Relaxed structures from a DFT study of an interstitial O2 molecule in amorphous In-Ga oxide (In:Ga = 2:1)

They can include metastable forms and reference structures, such as a clean host or a free molecule. Learned potentials proposed many of the starting structures, and made any amorphous part.

A periodic cell (Ga24In48O110, charge -2), relaxed in HSE06:
182
Lattice="13.2038 0 0 0 13.2038 0 0 0 13.2038" pbc="T T T"
In 4.085 5.551 0.001
In 2.387 1.465 0.136
O 11.056 3.368 0.168
In 7.713 5.461 0.233
O 0.183 5.718 0.157
In 7.116 9.092 0.201
In 5.481 2.493 0.375
O 0.155 12.431 0.508
O 10.152 5.806 0.606
Ga 4.64 10.953 0.612
O 8.56 0.612 0.71
O 5.781 4.477 0.731
O 2.871 10.376 0.735
In 10.24 7.822 0.8
In 12.489 10.322 0.813
Ga 12.163 2.038 1.002
O 8.452 3.639 0.983
O 12.163 8.309 1.202
Ga 1.842 11.87 1.167
O 3.45 2.778 1.346
Ga 2.876 8.612 1.259
In 10.257 12.636 1.288
O 6.777 6.513 1.938
In 0.032 6.625 1.948
O 2.577 0.157 2.024
O 5.975 1.286 1.953
In 10.147 4.272 2.098
O 3.782 5.379 2.076
O 7.26 9.389 2.298
O 11.04 10.923 2.312
O 1.51 8.043 2.426
O 0.717 10.908 2.416
O 5.002 11.207 2.422
O 11.778 0.529 2.452
O 11.872 3.013 2.625
O 4.135 8.402 2.598
Ga 5.649 5.218 2.661
In 7.904 1.05 2.768
Ga 2.792 3.794 2.76
O 9.587 8.242 2.778
O 11.737 5.615 2.943
O 8.778 12.369 2.853
In 4.718 13.158 2.927
Ga 7.957 7.372 3.042
In 9.077 10.342 2.987
O 1.462 5.256 3.205
O 1.421 2.599 3.34
O 9.398 2.313 3.421
O 8.9 5.689 3.476
O 6.678 3.984 3.628
In 3.055 6.813 3.563
In 12.44 12.046 3.606
Ga 1.974 0.917 3.69
In 5.551 9.55 3.696
Ga 11.061 1.628 3.863
In 0.929 9.354 4.042
In 13.133 3.994 4.078
O 4.879 6.043 4.224
O 3.863 3.396 4.306
O 6.277 0.585 4.352
O 3.477 0.255 4.555
In 10.678 6.451 4.569
O 7.084 8.028 4.571
O 0.76 13.183 4.652
In 5.732 2.554 4.815
Ga 8.051 4.557 4.865
O 12.35 7.894 4.864
O 12.612 10.451 4.881
O 2.533 10.3 4.991
O 9.704 10.341 4.978
O 6.678 10.894 5.039
O 11.199 13.187 4.977
O 1.983 7.693 5.151
O 12.023 2.497 5.284
O 12.208 5.246 5.54
Ga 11.267 9.294 5.543
Ga 5.72 6.894 5.594
O 4.825 8.547 5.601
Ga 6.828 12.616 5.704
O 9.618 4.944 5.784
O 7.514 3.005 5.926
In 7.973 9.439 5.929
O 8.426 0.301 5.986
O 9.828 7.872 5.99
In 2.471 12.135 6.048
O 1.428 4.533 6.114
O 7.137 5.767 6.122
In 0.476 6.585 6.085
In 3.421 4.16 6.204
Ga 3.193 9.063 6.3
In 9.993 12.139 6.33
In 12.713 0.697 6.38
O 4.938 2.792 6.826
In 11.091 3.872 6.82
O 4.649 5.725 6.91
Ga 8.343 1.823 7.176
O 11.247 10.171 7.188
O 0.729 12.326 7.212
O 3.078 0.545 7.34
O 8.506 11.024 7.339
O 5.951 13.009 7.31
In 8.836 6.547 7.402
O 3.312 10.615 7.401
O 0.623 1.92 7.65
O 10.101 2.231 7.594
In 6.248 4.436 7.74
O 2.724 7.898 7.712
O 7.711 8.415 7.732
Ga 4.719 1.124 7.759
Ga 0.979 3.704 7.814
O 11.298 12.925 7.837
O 0.025 7.102 8.008
O 12.574 4.343 8.26
O 10.097 5.112 8.339
O 2.654 4.197 8.472
In 9.743 9.608 8.519
In 12.62 11.228 8.472
O 7.496 3.025 8.59
O 8.282 0.558 8.725
In 3.766 6.312 8.739
In 1.626 0.469 8.866
O 7.465 5.755 8.871
Ga 1.335 8.048 8.927
In 7.237 11.913 8.856
O 5.756 10.397 9.051
Ga 3.939 10.735 9.093
In 11.777 6.051 9.224
O 10.141 7.686 9.163
In 10.36 1.033 9.331
Ga 6.781 8.844 9.322
O 0.548 9.592 9.412
O 4.918 1.71 9.516
O 5.043 4.834 9.645
O 5.242 7.666 9.586
O 3.311 12.371 9.797
In 8.838 4.393 9.882
O 8.263 10.276 9.899
O 11.168 10.41 9.931
O 0.448 12.332 9.91
In 7.094 1.698 10.142
O 2.367 7.039 10.187
In 3.568 3.293 10.288
O 1.799 2.022 10.389
Ga 6.364 6.17 10.503
O 12.047 1.389 10.602
O 3.201 9.891 10.586
O 9.227 2.494 10.688
O 7.58 7.777 10.652
O 6.49 12.847 10.653
O 12.785 6.999 10.806
Ga 9.371 7.438 10.912
O 9.976 12.84 10.894
O 13.036 4.298 11.044
O 10.214 5.742 10.97
In 12.352 9.007 10.967
Ga 0.177 2.5 11.193
In 1.629 11.255 11.215
In 4.432 0.041 11.259
O 7.485 4.949 11.434
In 4.072 8.235 11.421
In 9.639 10.787 11.433
In 1.25 5.882 11.593
O 2.889 4.604 11.823
Ga 11.62 13.106 11.762
O 10.393 8.666 11.928
O 5.358 6.686 12.048
O 4.071 1.933 12.078
O 6.97 1.799 12.218
O 0.447 9.874 12.316
O 0.158 12.693 12.308
In 11.608 5.107 12.429
O 2.66 12.63 12.63
In 7.259 12.804 12.658
In 9.238 2.303 12.774
O 5.216 9.492 12.873
O 8.102 10.895 12.903
O 11.024 11.414 12.87
O 0.478 2.199 13.101
O 2.889 7.423 13.063
O 5.273 12.5 13.111
O 11.02 0.925 13.197
O 8.335 7.527 13.155
